Relaxed structures: CdHg4Se4Te

In CdHg4Se4Te, every Cd atom was replaced by Mg, Zn, Sn or Pb. Each began in the structure of CdHg4Se4Te, and the atoms and the lattice relaxed within its symmetry.

CdHg4Se4Te (I-4m2), relaxed in HISS (our DFT code):
{"group": "I-4m2", "cell": {"a": 4.398, "c": 30.885}, "sites": [["Cd", "2a", 0, 0, 0], ["Hg", "4e", 0, 0, 0.1946], ["Hg", "4e", 0, 0, 0.4033], ["Se", "4f", 0, 0.5, 0.0481], ["Se", "4f", 0, 0.5, 0.6455], ["Te", "2c", 0, 0.5, 0.25]]}

CdHg4Se4Te (I-4m2), relaxed in LDA (CP2K):
{"group": "I-4m2", "cell": {"a": 4.361, "c": 30.623}, "sites": [["Cd", "2a", 0, 0, 0], ["Hg", "4e", 0, 0, 0.194], ["Hg", "4e", 0, 0, 0.4037], ["Se", "4f", 0, 0.5, 0.0477], ["Se", "4f", 0, 0.5, 0.6451], ["Te", "2c", 0, 0.5, 0.25]]}

MgHg4Se4Te (I-4m2), relaxed in HISS (our DFT code):
{"group": "I-4m2", "cell": {"a": 4.384, "c": 30.551}, "sites": [["Hg", "4e", 0, 0, 0.1938], ["Hg", "4e", 0, 0, 0.4056], ["Mg", "2a", 0, 0, 0], ["Se", "4f", 0, 0.5, 0.0449], ["Se", "4f", 0, 0.5, 0.6439], ["Te", "2c", 0, 0.5, 0.25]]}

MgHg4Se4Te (I-4m2), relaxed in LDA (CP2K):
{"group": "I-4m2", "cell": {"a": 4.358, "c": 30.313}, "sites": [["Hg", "4e", 0, 0, 0.1933], ["Hg", "4e", 0, 0, 0.4055], ["Mg", "2a", 0, 0, 0], ["Se", "4f", 0, 0.5, 0.0453], ["Se", "4f", 0, 0.5, 0.6439], ["Te", "2c", 0, 0.5, 0.25]]}

ZnHg4Se4Te (I-4m2), relaxed in PBEsol (our DFT code):
{"group": "I-4m2", "cell": {"a": 4.309, "c": 30.673}, "sites": [["Hg", "4e", 0, 0, 0.1926], ["Hg", "4e", 0, 0, 0.4087], ["Se", "4f", 0, 0.5, 0.0406], ["Se", "4f", 0, 0.5, 0.6419], ["Te", "2c", 0, 0.5, 0.25], ["Zn", "2a", 0, 0, 0]]}

ZnHg4Se4Te (I-4m2), relaxed in HISS (our DFT code):
{"group": "I-4m2", "cell": {"a": 4.321, "c": 30.628}, "sites": [["Hg", "4e", 0, 0, 0.1929], ["Hg", "4e", 0, 0, 0.4082], ["Se", "4f", 0, 0.5, 0.0413], ["Se", "4f", 0, 0.5, 0.6422], ["Te", "2c", 0, 0.5, 0.25], ["Zn", "2a", 0, 0, 0]]}

ZnHg4Se4Te (I-4m2), relaxed in LDA (CP2K):
{"group": "I-4m2", "cell": {"a": 4.277, "c": 30.45}, "sites": [["Hg", "4e", 0, 0, 0.1922], ["Hg", "4e", 0, 0, 0.4089], ["Se", "4f", 0, 0.5, 0.0405], ["Se", "4f", 0, 0.5, 0.6417], ["Te", "2c", 0, 0.5, 0.25], ["Zn", "2a", 0, 0, 0]]}

SnHg4Se4Te (I-4m2), unstable to distortion according to a learned potential, relaxed in PBEsol (our DFT code):
{"group": "I-4m2", "cell": {"a": 4.454, "c": 31.778}, "sites": [["Hg", "4e", 0, 0, 0.1969], ["Hg", "4e", 0, 0, 0.396], ["Se", "4f", 0, 0.5, 0.0574], ["Se", "4f", 0, 0.5, 0.6502], ["Sn", "2a", 0, 0, 0], ["Te", "2c", 0, 0.5, 0.25]]}

SnHg4Se4Te (I-4m2), unstable to distortion according to a learned potential, relaxed in HISS (our DFT code):
{"group": "I-4m2", "cell": {"a": 4.454, "c": 31.943}, "sites": [["Hg", "4e", 0, 0, 0.1972], ["Hg", "4e", 0, 0, 0.3955], ["Se", "4f", 0, 0.5, 0.058], ["Se", "4f", 0, 0.5, 0.6506], ["Sn", "2a", 0, 0, 0], ["Te", "2c", 0, 0.5, 0.25]]}

SnHg4Se4Te (I-4m2), unstable to distortion according to a learned potential, relaxed in LDA (CP2K):
{"group": "I-4m2", "cell": {"a": 4.421, "c": 31.503}, "sites": [["Hg", "4e", 0, 0, 0.1965], ["Hg", "4e", 0, 0, 0.3963], ["Se", "4f", 0, 0.5, 0.0571], ["Se", "4f", 0, 0.5, 0.6499], ["Sn", "2a", 0, 0, 0], ["Te", "2c", 0, 0.5, 0.25]]}

PbHg4Se4Te (I-4m2), unstable to distortion according to a learned potential, relaxed in PBEsol (our DFT code):
{"group": "I-4m2", "cell": {"a": 4.468, "c": 31.866}, "sites": [["Hg", "4e", 0, 0, 0.1973], ["Hg", "4e", 0, 0, 0.3949], ["Pb", "2a", 0, 0, 0], ["Se", "4f", 0, 0.5, 0.0593], ["Se", "4f", 0, 0.5, 0.651], ["Te", "2c", 0, 0.5, 0.25]]}

PbHg4Se4Te (I-4m2), unstable to distortion according to a learned potential, relaxed in HISS (our DFT code):
{"group": "I-4m2", "cell": {"a": 4.468, "c": 32.007}, "sites": [["Hg", "4e", 0, 0, 0.1976], ["Hg", "4e", 0, 0, 0.3946], ["Pb", "2a", 0, 0, 0], ["Se", "4f", 0, 0.5, 0.0595], ["Se", "4f", 0, 0.5, 0.6513], ["Te", "2c", 0, 0.5, 0.25]]}

PbHg4Se4Te (I-4m2), unstable to distortion according to a learned potential, relaxed in LDA (CP2K):
{"group": "I-4m2", "cell": {"a": 4.429, "c": 31.548}, "sites": [["Hg", "4e", 0, 0, 0.1968], ["Hg", "4e", 0, 0, 0.3957], ["Pb", "2a", 0, 0, 0], ["Se", "4f", 0, 0.5, 0.0584], ["Se", "4f", 0, 0.5, 0.6504], ["Te", "2c", 0, 0.5, 0.25]]}

PbHg4Se4Te (I-4m2), held on the lattice of CdHg4Se4Te, relaxed in r2SCAN (our DFT code):
{"group": "I-4m2", "cell": {"a": 4.442, "c": 30.979}, "sites": [["Hg", "4e", 0, 0, 0.1971], ["Hg", "4e", 0, 0, 0.3949], ["Pb", "2a", 0, 0, 0], ["Se", "4f", 0, 0.5, 0.0594], ["Se", "4f", 0, 0.5, 0.6508], ["Te", "2c", 0, 0.5, 0.25]]}

PbHg4Se4Te (I-4m2), held on the lattice of CdHg4Se4Te, relaxed in PBEsol (our DFT code):
{"group": "I-4m2", "cell": {"a": 4.405, "c": 30.713}, "sites": [["Hg", "4e", 0, 0, 0.197], ["Hg", "4e", 0, 0, 0.3949], ["Pb", "2a", 0, 0, 0], ["Se", "4f", 0, 0.5, 0.0595], ["Se", "4f", 0, 0.5, 0.6509], ["Te", "2c", 0, 0.5, 0.25]]}

PbHg4Se4Te (I-4m2), held on the lattice of CdHg4Se4Te, relaxed in HISS (our DFT code):
{"group": "I-4m2", "cell": {"a": 4.404, "c": 30.808}, "sites": [["Hg", "4e", 0, 0, 0.1973], ["Hg", "4e", 0, 0, 0.3946], ["Pb", "2a", 0, 0, 0], ["Se", "4f", 0, 0.5, 0.0597], ["Se", "4f", 0, 0.5, 0.6511], ["Te", "2c", 0, 0.5, 0.25]]}

PbHg4Se4Te (I-4m2), held on the lattice of CdHg4Se4Te, relaxed in LDA (CP2K):
{"group": "I-4m2", "cell": {"a": 4.373, "c": 30.475}, "sites": [["Hg", "4e", 0, 0, 0.1964], ["Hg", "4e", 0, 0, 0.3958], ["Pb", "2a", 0, 0, 0], ["Se", "4f", 0, 0.5, 0.0584], ["Se", "4f", 0, 0.5, 0.6502], ["Te", "2c", 0, 0.5, 0.25]]}
